Relaxed point defects in Bi4Ti3O12 (Pc)

Each is one defect in a periodic cell, named by the atoms that it adds and removes. Nearby atoms may have rearranged, and its site needn't be the most stable one. Unless it was free, the lattice is the bulk crystal's, which may come from another functional.

Ti in place of one O atom (Bi32O95Ti25, charge +2), loosely relaxed in r2SCAN:
152
Lattice="-1.7951 0 10.7789 -0.8976 -10.8207 5.3895 15.8954 0 5.407" pbc="T T T"
O 3.276 -0.107 2.188
Bi 1.685 -4.049 3.083
O 1.343 -1.712 3.474
Ti 3.628 -1.386 3.632
O 5.372 -1.128 3.904
Bi 9.049 -1.478 4.08
O -0.513 -0.189 4.635
O -0.538 -5.625 4.662
O 2.851 -5.305 4.881
O 3.194 -2.474 5.228
O 3.274 -7.894 5.27
O 7.494 -5.356 5.377
O 7.529 -2.658 5.371
Bi 1.259 -6.763 5.744
Bi 1.25 -1.364 5.759
O 0.944 -9.093 6.185
Bi 5.887 -6.563 6.194
O 0.922 -3.739 6.204
Ti 3.203 -9.478 6.316
Ti 3.235 -4.037 6.306
O 12.102 -2.56 6.391
Bi 6.054 -1.276 6.414
O 4.969 -4.234 6.49
O 11.539 -5.159 6.653
Bi 8.6 -3.931 6.781
O 15.242 -2.572 6.944
O -0.909 -10.654 7.335
O -0.952 -5.21 7.371
O 9.54 -1.752 7.444
Ti 11.39 -6.734 7.645
O 2.618 -5.523 7.632
O 2.395 -0.126 7.576
O 9.605 -7.086 7.722
Ti 11.261 -1.345 7.691
Bi 13.322 -4.028 7.77
O 2.799 -2.909 7.93
O 2.909 -8.338 7.99
O 6.773 -8.161 8.056
O 6.771 -5.429 8.098
O 7.056 -2.723 8.071
O 7.084 -0.066 8.069
O 13.463 -6.416 8.222
Ti -1.385 -6.746 8.319
Ti 15.378 -1.353 8.334
O 13.456 -0.938 8.278
Bi 0.782 -9.529 8.443
Bi 0.834 -4.002 8.46
O 0.578 -7.092 8.885
O 0.444 -1.735 8.865
Ti 2.589 -6.816 8.981
Ti 2.78 -1.353 9.025
Bi 5.408 -9.808 9.07
O 11.697 -8.277 9.127
Bi 5.503 -3.867 9.093
O 11.681 -2.803 9.079
Ti 6.533 -6.833 9.323
O 11.287 -5.558 9.338
O 4.515 -1.134 9.314
O 11.07 -0.261 9.39
Bi 8.178 -1.471 9.516
O 14.863 -8.263 9.646
O 14.877 -2.857 9.637
Bi 9.177 -6.901 9.942
O -1.378 -5.597 10.045
O 9.137 -3.759 10.03
O -1.396 -0.177 10.031
O 9.149 -9.117 10.11
O 1.945 -10.725 10.254
O 1.942 -5.307 10.314
Ti 10.905 -9.554 10.392
Ti 10.856 -3.99 10.379
Bi 12.935 -6.767 10.465
Bi 12.87 -1.307 10.455
O 2.317 -2.489 10.618
O 2.354 -7.912 10.707
O 6.344 -5.343 10.703
O 6.599 -2.669 10.718
O 6.571 -10.797 10.753
O 6.269 -8.081 10.784
O 13.014 -9.882 11
Ti -1.83 -9.472 10.999
Ti 14.946 -9.478 11.033
O 13.038 -4.433 11.001
Ti 14.947 -4.066 11.037
Bi 0.342 -1.352 11.136
Bi 0.343 -6.786 11.196
Bi 4.524 -6.607 11.491
O 0.025 -9.147 11.583
O -0.015 -3.684 11.587
Ti 2.311 -9.511 11.744
Ti 2.255 -4.023 11.716
O 11.234 -7.967 11.806
O 11.187 -2.537 11.761
Bi 5.155 -1.245 11.783
O 3.984 -4.343 12.02
O 10.657 -10.557 12.099
O 4.015 -9.86 12.053
O 10.684 -5.145 12.066
Bi 7.487 -9.298 12.184
Bi 7.522 -4.094 12.177
O 14.467 -7.97 12.346
O 14.432 -2.56 12.335
O -1.889 -10.626 12.727
O 8.619 -7.03 12.716
O -1.869 -5.212 12.747
O 8.631 -1.685 12.825
O 1.474 -5.537 12.957
Ti 10.343 -6.743 13.07
Ti 10.347 -1.353 13.063
Bi 12.376 -9.433 13.184
Bi 12.416 -4.065 13.15
O 1.854 -2.932 13.332
O 1.887 -8.349 13.356
O 6.168 -2.745 13.422
O 6.187 -5.393 13.5
O 6.136 -0.064 13.47
O 6.141 -8.219 13.557
O 12.593 -6.38 13.671
Ti 14.484 -1.346 13.708
O 12.556 -0.95 13.664
Bi -0.098 -9.478 13.843
O -0.43 -7.125 14.3
Ti 1.836 -6.779 14.404
Bi 4.71 -9.587 14.488
O 10.669 -8.261 14.452
Bi 4.708 -4.141 14.459
O 10.725 -2.859 14.467
O 3.55 -6.396 14.729
O 10.207 -5.667 14.754
O 10.196 -0.284 14.785
Bi 7.141 -6.833 14.86
O 14.061 -8.239 15.035
O 13.942 -2.833 15.05
O 1.059 -10.72 15.638
O 8.125 -9.182 15.619
O 8.177 -3.715 15.574
Ti 9.853 -9.479 15.778
Bi 11.951 -6.772 15.827
Ti 9.921 -4.062 15.758
Bi 12.001 -1.409 15.853
O 5.726 -10.765 16.183
O 5.627 -8.02 16.182
O 12.12 -9.816 16.322
O 12.1 -4.481 16.348
Ti 14.044 -4.083 16.416
O 10.259 -7.955 17.136
O 3.095 -9.901 17.419
O 9.777 -10.554 17.484
Bi 6.665 -9.286 17.627
O 13.577 -7.965 17.716
Bi 11.535 -9.495 18.527
Ti 13.597 -6.766 19.099

Ti in place of one O atom (Bi32O95Ti25, charge +4), loosely relaxed in r2SCAN:
152
Lattice="-1.7951 0 10.7789 -0.8976 -10.8207 5.3895 15.8954 0 5.407" pbc="T T T"
O 3.286 -0.116 2.171
Bi 1.686 -4.036 3.059
O 1.334 -1.664 3.459
Ti 3.653 -1.395 3.621
O 5.404 -1.147 3.88
Bi 9.064 -1.452 4.127
O -0.542 -5.629 4.647
O -0.545 -0.203 4.64
O 2.858 -5.321 4.855
O 3.187 -2.497 5.195
O 7.521 -5.321 5.399
O 7.556 -2.615 5.4
Bi 1.242 -6.785 5.699
Bi 1.266 -1.365 5.748
O 0.921 -9.127 6.159
Bi 5.93 -6.536 6.233
O 0.909 -3.722 6.192
Ti 3.209 -9.488 6.296
Ti 3.224 -4.051 6.291
O 12.107 -2.563 6.389
Bi 6.074 -1.222 6.437
O 4.964 -4.24 6.501
O 11.521 -5.155 6.67
Bi 8.654 -3.897 6.799
O 15.244 -2.581 6.932
O -0.969 -10.647 7.325
O -0.965 -5.212 7.36
O 9.535 -1.74 7.439
Ti 11.392 -6.737 7.637
O 2.563 -5.531 7.6
O 2.428 -0.107 7.562
O 9.582 -7.094 7.718
Ti 11.271 -1.345 7.682
Bi 13.335 -4.023 7.761
O 2.884 -8.331 7.934
O 2.808 -2.903 7.908
O 6.782 -8.136 8.102
O 6.758 -5.426 8.142
O 7.062 -2.689 8.074
O 7.101 -0.014 8.093
O 13.428 -6.408 8.222
Ti 15.358 -1.367 8.328
O 13.431 -0.941 8.266
Bi 0.756 -9.621 8.404
Bi 0.837 -3.996 8.44
O 0.563 -7.116 8.795
O 0.444 -1.725 8.843
Ti 2.396 -6.866 8.931
Ti 2.798 -1.345 9.007
Bi 5.413 -9.795 9.055
O 11.654 -8.281 9.123
Bi 5.493 -3.827 9.058
O 11.657 -2.829 9.074
O 4.538 -1.105 9.301
Ti 6.476 -6.806 9.408
O 11.194 -5.608 9.379
O 11.046 -0.27 9.381
Bi 8.201 -1.427 9.512
O 14.847 -8.279 9.622
O 14.862 -2.863 9.622
Bi 9.202 -6.896 9.912
O -1.348 -5.626 10.034
O -1.443 -0.217 10.033
O 9.132 -9.103 10.14
O 9.109 -3.733 10.135
O 1.992 -10.729 10.249
O 2.03 -5.335 10.281
Ti 10.908 -9.579 10.376
Ti 10.863 -3.99 10.395
Bi 12.929 -6.793 10.474
Bi 12.882 -1.309 10.453
O 2.4 -7.897 10.631
O 2.351 -2.513 10.599
O 6.198 -5.386 10.721
O 6.61 -2.665 10.719
O 6.602 -10.764 10.758
O 6.343 -8.036 10.856
O 12.976 -9.883 10.966
Ti 14.934 -9.496 11.008
O 13.016 -4.455 10.98
Ti 14.933 -4.077 11.027
Bi 0.369 -1.39 11.114
Bi 0.392 -6.783 11.258
O 0.015 -9.136 11.56
O -0.007 -3.698 11.556
Ti 2.347 -9.488 11.703
Ti 2.302 -4.053 11.711
O 11.198 -7.939 11.78
O 11.21 -2.542 11.765
Bi 5.152 -1.235 11.804
O 10.635 -10.557 12.089
O 4.04 -9.804 12.083
O 10.638 -5.139 12.077
Bi 7.573 -9.289 12.183
Bi 4.911 -6.59 12.174
O 3.988 -4.354 12.17
Bi 7.663 -3.92 12.157
O 14.427 -7.967 12.313
O 14.405 -2.561 12.319
O -1.908 -10.613 12.732
O 8.613 -7.065 12.743
O -1.859 -5.227 12.73
O 8.645 -1.826 12.776
O 1.449 -5.531 12.942
Ti 10.334 -6.739 13.081
Ti 10.36 -1.362 13.05
Bi 12.375 -9.438 13.164
Bi 12.426 -4.054 13.152
O 1.874 -8.303 13.284
O 1.84 -2.923 13.303
O 6.101 -8.121 13.544
O 6.139 -5.431 13.533
O 6.195 -2.743 13.472
O 6.147 -0.056 13.474
O 12.529 -0.959 13.642
Ti 14.457 -6.749 13.706
O 12.571 -6.379 13.66
Ti 14.477 -1.345 13.697
Bi -0.082 -9.487 13.817
O -0.451 -7.145 14.256
O 10.677 -8.276 14.448
Ti 1.854 -6.781 14.404
Bi 4.701 -9.619 14.536
Bi 4.709 -4.026 14.547
O 10.734 -2.876 14.464
O 3.594 -6.428 14.633
O 10.183 -5.682 14.775
O 10.152 -0.301 14.755
O 14.033 -8.258 15.002
Bi 7.21 -6.857 14.961
O 13.924 -2.858 15.026
O 1.086 -10.736 15.626
O 8.118 -9.128 15.562
O 8.176 -3.7 15.594
Ti 9.845 -9.487 15.754
Bi 11.938 -6.798 15.837
Ti 9.928 -4.065 15.759
Bi 12.026 -1.427 15.846
O 1.484 -7.92 15.998
O 5.734 -10.764 16.204
O 5.662 -8.006 16.208
O 12.094 -9.829 16.323
O 12.101 -4.499 16.344
Ti 14.057 -9.471 16.39
Ti 14.049 -4.116 16.394
O 10.238 -7.956 17.127
O 3.105 -9.903 17.431
O 9.731 -10.572 17.467
Bi 6.666 -9.268 17.677
O 13.532 -7.961 17.689
Bi 11.529 -9.507 18.515
Ti 13.58 -6.774 19.083

Ti in place of one O atom (Bi32O95Ti25, charge +6), loosely relaxed in r2SCAN:
152
Lattice="-1.7951 0 10.7789 -0.8976 -10.8207 5.3895 15.8954 0 5.407" pbc="T T T"
O 3.314 -0.13 2.172
Bi 1.71 -4.048 3.064
O 1.342 -1.7 3.467
Ti 3.667 -1.41 3.594
O 5.448 -1.133 3.798
Bi 9.132 -1.387 4.127
O -0.532 -5.631 4.664
O -0.599 -0.256 4.685
O 2.925 -5.341 4.892
O 3.25 -2.533 5.201
O 7.473 -5.285 5.412
O 7.602 -2.555 5.364
Bi 1.306 -1.391 5.749
Bi 1.257 -6.8 5.755
Bi 5.915 -6.647 5.982
O 0.932 -9.149 6.158
O 0.894 -3.689 6.157
Ti 3.209 -9.513 6.274
Ti 3.231 -4.076 6.322
O 12.137 -2.528 6.419
Bi 6.145 -1.17 6.427
O 11.507 -5.113 6.727
Bi 8.748 -3.853 6.717
O 4.95 -4.33 6.759
O 15.22 -2.543 6.939
O -0.989 -10.607 7.363
O -0.978 -5.198 7.363
O 9.565 -1.77 7.437
Ti 11.44 -6.73 7.622
O 2.378 -5.524 7.563
O 2.464 -0.12 7.568
O 9.577 -7.053 7.671
Ti 11.309 -1.306 7.688
Bi 13.385 -3.996 7.793
O 2.811 -8.329 7.914
O 2.783 -2.922 7.912
O 7.053 -2.698 8.023
O 6.765 -8.016 8.059
O 7.168 -0.024 8.065
O 13.418 -6.39 8.259
Ti 15.384 -1.322 8.336
O 13.414 -0.889 8.269
Bi 0.834 -9.512 8.435
Bi 0.81 -4.04 8.445
O 0.496 -7.126 8.841
O 0.432 -1.673 8.839
Bi 5.38 -9.895 8.949
Ti 2.62 -6.81 8.981
Bi 5.449 -3.727 9.007
Ti 2.804 -1.374 9.009
O 11.639 -8.269 9.108
O 7.001 -5.336 9.094
O 11.682 -2.84 9.096
Ti 6.145 -6.9 9.34
O 4.577 -1.232 9.279
O 4.403 -6.4 9.354
Bi 8.267 -1.469 9.446
O 11.006 -0.262 9.382
O 11.104 -5.688 9.479
O 14.878 -8.284 9.619
O 14.805 -2.863 9.621
Bi 9.2 -6.739 9.772
O -1.419 -5.611 10.04
O 9.127 -8.961 10.142
O -1.48 -0.229 10.067
O 2.052 -10.755 10.241
O 9.182 -3.645 10.227
O 1.904 -5.329 10.264
Ti 10.891 -9.521 10.364
Ti 10.95 -3.94 10.447
Bi 12.943 -6.811 10.507
Bi 12.968 -1.305 10.473
O 2.311 -7.937 10.604
O 2.337 -2.537 10.591
O 6.619 -10.65 10.73
O 6.669 -2.754 10.761
O 6.714 -0.002 10.796
O 12.958 -9.826 10.963
Ti 14.944 -9.492 11.027
O 6.513 -7.626 10.976
O 12.989 -4.485 10.987
Ti 14.938 -4.077 11.025
Bi 0.354 -6.816 11.147
Bi 0.38 -1.396 11.124
O -0.002 -9.208 11.546
O -0.034 -3.681 11.583
Ti 2.353 -9.512 11.689
O 11.126 -7.862 11.742
Ti 2.32 -4.089 11.695
O 11.263 -2.529 11.807
Bi 5.25 -1.306 11.793
O 10.605 -10.517 12.092
O 4.067 -9.718 12.08
Bi 7.657 -9.201 12.127
O 10.583 -5.101 12.134
O 4.023 -4.447 12.062
Bi 7.927 -3.782 12.212
O 14.445 -7.947 12.302
O 14.369 -2.55 12.325
Bi 4.737 -6.759 12.413
O -1.969 -10.589 12.765
O -1.889 -5.197 12.76
O 8.707 -1.829 12.809
O 8.617 -7.082 12.925
O 1.486 -5.545 12.936
Ti 10.382 -6.705 13.11
Ti 10.464 -1.297 13.085
Bi 12.388 -9.427 13.167
Bi 12.473 -4.058 13.205
O 1.854 -8.319 13.263
O 1.875 -2.944 13.293
O 6.183 -0.037 13.444
O 6.117 -5.475 13.464
O 6.285 -2.717 13.48
O 6.106 -8.168 13.56
Ti 14.51 -6.762 13.709
O 12.55 -6.393 13.654
Ti 14.477 -1.349 13.726
O 12.497 -0.927 13.661
Bi -0.096 -9.53 13.799
O -0.405 -7.127 14.261
Ti 1.752 -6.822 14.35
Bi 4.752 -9.708 14.538
O 10.707 -8.283 14.471
Bi 4.812 -3.984 14.491
O 10.779 -2.868 14.504
O 3.611 -6.557 14.558
O 10.187 -5.672 14.824
O 10.113 -0.273 14.769
Bi 7.325 -6.859 14.862
O 13.999 -8.275 15.01
O 13.905 -2.846 15.032
O 1.116 -10.747 15.619
O 8.143 -9.063 15.623
O 8.216 -3.646 15.61
Ti 9.902 -9.489 15.756
Bi 12.003 -6.79 15.84
Ti 9.994 -4.053 15.786
Bi 12.038 -1.39 15.894
O 1.511 -7.933 16.003
O 5.65 -8.066 16.153
O 12.066 -9.828 16.339
Ti 14.05 -9.482 16.4
O 12.086 -4.482 16.363
Ti 14.038 -4.097 16.421
O 10.262 -7.929 17.137
O 3.114 -9.912 17.445
O 9.715 -10.546 17.484
Bi 6.766 -9.271 17.571
O 13.537 -7.95 17.703
Bi 11.589 -9.472 18.547
Ti 13.6 -6.761 19.108

Ti in place of one O atom (Bi32O95Ti25, charge -2), loosely relaxed in r2SCAN:
152
Lattice="-1.7951 0 10.7789 -0.8976 -10.8207 5.3895 15.8954 0 5.407" pbc="T T T"
O 3.298 -0.227 2.113
Bi 1.731 -4.086 2.968
O 1.274 -1.708 3.448
Ti 3.706 -1.338 3.607
O 5.42 -0.999 3.926
Bi 9.063 -1.474 4.141
O -0.643 -5.556 4.514
O 3.118 -5.172 4.614
O -0.603 -0.16 4.624
O 3.258 -2.213 5.291
O 7.525 -5.352 5.421
O 7.528 -2.65 5.406
Ti -0.906 -9.437 5.605
Bi 1.212 -1.315 5.716
Ti 3.26 -3.963 5.998
O 0.91 -3.619 5.966
O 0.893 -9.313 6.123
Ti 3.257 -9.479 6.314
O 12.038 -2.556 6.353
Bi 6.102 -1.211 6.447
Bi 6.098 -6.636 6.517
Bi 1.735 -6.363 6.622
O 11.488 -5.14 6.671
Bi 8.662 -3.93 6.778
O 4.793 -4.469 6.867
O 15.237 -2.567 6.903
O -1.145 -10.636 7.313
O -1.085 -5.212 7.286
O 9.512 -7.115 7.42
O 9.521 -1.677 7.43
O 2.427 -0.187 7.535
Ti 11.26 -6.746 7.644
Ti 11.283 -1.344 7.628
Bi 13.306 -4.094 7.732
O 2.812 -8.611 8.047
O 7.072 -8.152 8.087
O 7.163 -5.441 8.124
O 2.747 -3.014 8.05
O 7.147 -2.714 8.107
O 7.114 -0.034 8.108
O 13.342 -6.375 8.234
O 13.354 -0.948 8.239
Ti 3.3 -4.939 8.324
Ti 15.316 -1.374 8.302
Bi 0.754 -9.588 8.411
Bi 0.616 -4.14 8.447
O 0.402 -1.51 8.832
O 0.436 -7.268 8.94
O 11.576 -8.271 9.047
Ti 2.785 -1.376 9.035
Bi 5.621 -9.611 9.092
O 4.477 -6.45 9.147
O 11.598 -2.88 9.053
Ti 2.762 -7.128 9.247
Bi 5.901 -4.072 9.286
O 11.019 -5.694 9.387
O 4.521 -1.077 9.361
O 11.006 -0.294 9.372
Bi 8.216 -6.926 9.522
Bi 8.267 -1.418 9.496
O 14.845 -8.271 9.568
O 14.713 -2.811 9.6
O -1.401 -5.554 9.945
O -1.622 -0.227 10.04
O 9.059 -9.131 10.128
O 2.149 -5.271 10.146
O 9.075 -3.689 10.143
O 1.908 -10.616 10.196
Ti 10.82 -9.488 10.336
Bi 12.85 -6.752 10.404
Ti 10.809 -4.078 10.359
Bi 12.834 -1.403 10.434
O 2.313 -2.464 10.663
O 6.644 -10.766 10.792
O 6.632 -8.057 10.792
O 6.721 -2.62 10.844
O 12.917 -9.825 10.916
O 2.278 -7.912 10.925
O 6.732 -5.373 10.863
O 12.936 -4.448 10.924
Ti 14.95 -4.098 10.951
Bi 0.379 -1.339 11.113
Bi 0.298 -6.868 11.294
O -0.03 -3.682 11.533
O -0.096 -9.116 11.631
O 11.135 -7.94 11.743
Ti 2.375 -4.092 11.684
O 11.154 -2.542 11.748
Ti 2.34 -9.572 11.826
Bi 5.185 -1.217 11.81
Bi 5.246 -6.649 11.886
O 10.593 -10.543 12.063
O 4.078 -9.85 12.054
O 10.601 -5.134 12.08
O 4.097 -4.34 12.075
Bi 7.737 -9.33 12.191
O 14.373 -8.008 12.322
Bi 7.809 -3.879 12.292
O 14.392 -2.538 12.303
O -2.035 -10.547 12.743
O -1.948 -5.22 12.655
O 8.613 -7.109 12.816
O 1.541 -5.576 12.811
O 8.627 -1.71 12.84
Ti 10.351 -6.758 13.048
Bi 12.417 -9.469 13.089
Bi 12.431 -4.067 13.116
Ti 10.378 -1.317 13.056
O 1.9 -8.467 13.43
O 1.898 -2.967 13.373
O 6.165 -8.149 13.478
O 6.218 -5.463 13.517
O 6.189 -2.768 13.504
O 6.204 -0.056 13.492
O 12.526 -6.386 13.63
O 12.463 -0.948 13.616
Ti -2.244 -6.764 13.728
Ti 14.46 -6.805 13.72
Ti 14.474 -1.321 13.701
Bi -0.086 -9.433 13.912
O -0.423 -7.145 13.897
O 10.68 -8.284 14.443
Ti 1.937 -6.816 14.448
O 10.705 -2.879 14.429
Bi 4.733 -9.594 14.528
Bi 4.736 -4.191 14.471
O 3.665 -6.501 14.602
O 10.145 -5.683 14.756
O 10.132 -0.267 14.753
Bi 7.257 -6.907 14.942
O 13.884 -8.231 15.033
O 13.863 -2.822 14.998
O 8.15 -9.139 15.509
O 8.177 -3.711 15.499
O 1.137 -10.708 15.635
Ti 9.9 -9.511 15.735
Ti 9.934 -4.052 15.716
Bi 11.913 -6.81 15.838
Bi 12.039 -1.303 15.809
O 1.594 -7.919 16.047
O 5.748 -10.762 16.186
O 5.718 -8.069 16.182
O 12.01 -9.868 16.314
O 12.056 -4.471 16.31
Ti 13.952 -9.474 16.423
Ti 14.006 -4.082 16.37
O 10.233 -7.951 17.12
O 9.664 -10.55 17.443
O 3.174 -9.851 17.475
Bi 6.829 -9.338 17.594
O 13.329 -7.947 17.666
Bi 11.544 -9.426 18.525

Ti in place of one O atom (Bi32O95Ti25, charge +3, atomic moments summing to 0.8 μB), loosely relaxed in r2SCAN:
152
Lattice="-1.7951 0 10.7789 -0.8976 -10.8207 5.3895 15.8954 0 5.407" pbc="T T T"
O 3.276 -0.125 2.169
Bi 1.689 -4.052 3.068
O 1.336 -1.701 3.467
Ti 3.634 -1.392 3.62
O 5.389 -1.138 3.891
Bi 9.064 -1.463 4.1
O -0.537 -0.198 4.637
O -0.546 -5.63 4.658
O 2.873 -5.31 4.862
O 3.194 -2.479 5.216
O 7.516 -5.321 5.377
O 7.549 -2.617 5.385
Bi 1.257 -6.772 5.723
Bi 1.257 -1.361 5.754
O 0.933 -9.103 6.163
Bi 5.916 -6.537 6.198
O 0.918 -3.73 6.189
Ti 3.206 -9.484 6.293
Ti 3.233 -4.041 6.292
O 12.099 -2.561 6.393
Bi 6.056 -1.231 6.413
O 4.978 -4.225 6.501
O 11.52 -5.158 6.667
Bi 8.635 -3.898 6.786
O 15.233 -2.572 6.938
O -0.934 -10.648 7.331
O -0.962 -5.211 7.363
O 9.534 -1.739 7.441
Ti 11.392 -6.738 7.639
O 2.594 -5.515 7.587
O 2.401 -0.123 7.57
O 9.588 -7.098 7.72
Ti 11.269 -1.344 7.687
Bi 13.337 -4.025 7.767
O 2.907 -8.376 7.943
O 2.815 -2.909 7.926
O 6.771 -8.143 8.075
O 6.773 -5.428 8.123
O 7.052 -2.695 8.065
O 7.09 -0.024 8.081
O 13.433 -6.41 8.228
Ti 15.372 -1.353 8.332
O 13.438 -0.937 8.272
Bi 0.789 -9.55 8.424
Bi 0.848 -4.021 8.45
O 0.553 -7.094 8.867
Ti 2.567 -6.842 8.925
O 0.445 -1.745 8.858
Bi 5.398 -9.799 9.039
Bi 5.484 -3.856 9.04
Ti 2.777 -1.349 9.015
O 11.664 -8.282 9.13
O 11.657 -2.82 9.08
O 4.52 -1.091 9.313
Ti 6.48 -6.816 9.371
O 11.214 -5.593 9.37
O 11.052 -0.263 9.386
Bi 8.185 -1.434 9.501
O 14.845 -8.269 9.637
O 14.859 -2.859 9.631
Bi 9.185 -6.897 9.915
O -1.388 -5.605 10.039
O -1.419 -0.196 10.031
O 9.132 -9.107 10.139
O 9.109 -3.748 10.127
O 1.966 -10.727 10.246
O 1.993 -5.302 10.292
Ti 10.907 -9.574 10.383
Ti 10.864 -3.993 10.394
Bi 12.934 -6.786 10.474
Bi 12.881 -1.31 10.453
O 2.349 -2.497 10.623
O 2.373 -7.922 10.659
O 6.25 -5.383 10.715
O 6.602 -2.669 10.706
O 6.588 -10.766 10.751
O 6.34 -8.041 10.829
O 12.988 -9.886 10.98
Ti 14.94 -9.489 11.022
O 13.019 -4.45 10.99
Ti 14.942 -4.071 11.033
Bi 0.356 -1.379 11.13
Bi 0.397 -6.792 11.177
O 0.019 -9.149 11.567
O -0.013 -3.695 11.573
Ti 2.323 -9.484 11.711
Ti 2.291 -4.054 11.712
O 11.209 -7.951 11.793
O 11.204 -2.542 11.766
Bi 5.141 -1.232 11.78
O 10.64 -10.557 12.094
O 4.026 -9.829 12.091
Bi 4.888 -6.581 12.084
O 10.652 -5.143 12.078
O 3.994 -4.361 12.144
Bi 7.637 -3.953 12.135
Bi 7.556 -9.298 12.171
O 14.441 -7.974 12.332
O 14.414 -2.566 12.329
O -1.897 -10.629 12.73
O 8.614 -7.061 12.74
O -1.889 -5.212 12.743
O 8.641 -1.808 12.784
O 1.469 -5.535 12.947
Ti 10.338 -6.744 13.08
Ti 10.359 -1.367 13.05
Bi 12.379 -9.43 13.173
Bi 12.433 -4.074 13.156
O 1.883 -8.331 13.32
O 1.845 -2.934 13.326
O 6.086 -8.132 13.516
O 6.122 -5.441 13.5
O 6.19 -2.756 13.457
O 6.142 -0.063 13.464
Ti 14.508 -6.753 13.722
O 12.579 -6.382 13.67
Ti 14.482 -1.353 13.706
O 12.537 -0.955 13.65
Bi -0.095 -9.482 13.824
O -0.442 -7.127 14.279
Ti 1.846 -6.778 14.39
Bi 4.675 -9.624 14.498
O 10.676 -8.272 14.454
Bi 4.696 -4.041 14.518
O 10.729 -2.872 14.467
O 3.589 -6.42 14.643
O 10.188 -5.679 14.771
O 10.16 -0.296 14.762
Bi 7.189 -6.862 14.925
O 14.029 -8.249 15.025
O 13.922 -2.841 15.043
O 1.06 -10.729 15.624
O 8.117 -9.131 15.564
O 8.175 -3.702 15.587
Ti 9.846 -9.482 15.762
Bi 11.955 -6.781 15.827
Ti 9.926 -4.066 15.76
Bi 12.016 -1.426 15.848
O 1.491 -7.905 16.018
O 5.725 -10.765 16.187
O 5.652 -8.004 16.19
O 12.099 -9.83 16.33
O 12.089 -4.486 16.348
Ti 14.057 -9.473 16.402
Ti 14.044 -4.101 16.411
O 10.24 -7.96 17.134
O 3.104 -9.921 17.418
O 9.736 -10.569 17.472
Bi 6.656 -9.274 17.65
O 13.545 -7.974 17.714
Bi 11.528 -9.505 18.522
Ti 13.587 -6.77 19.093
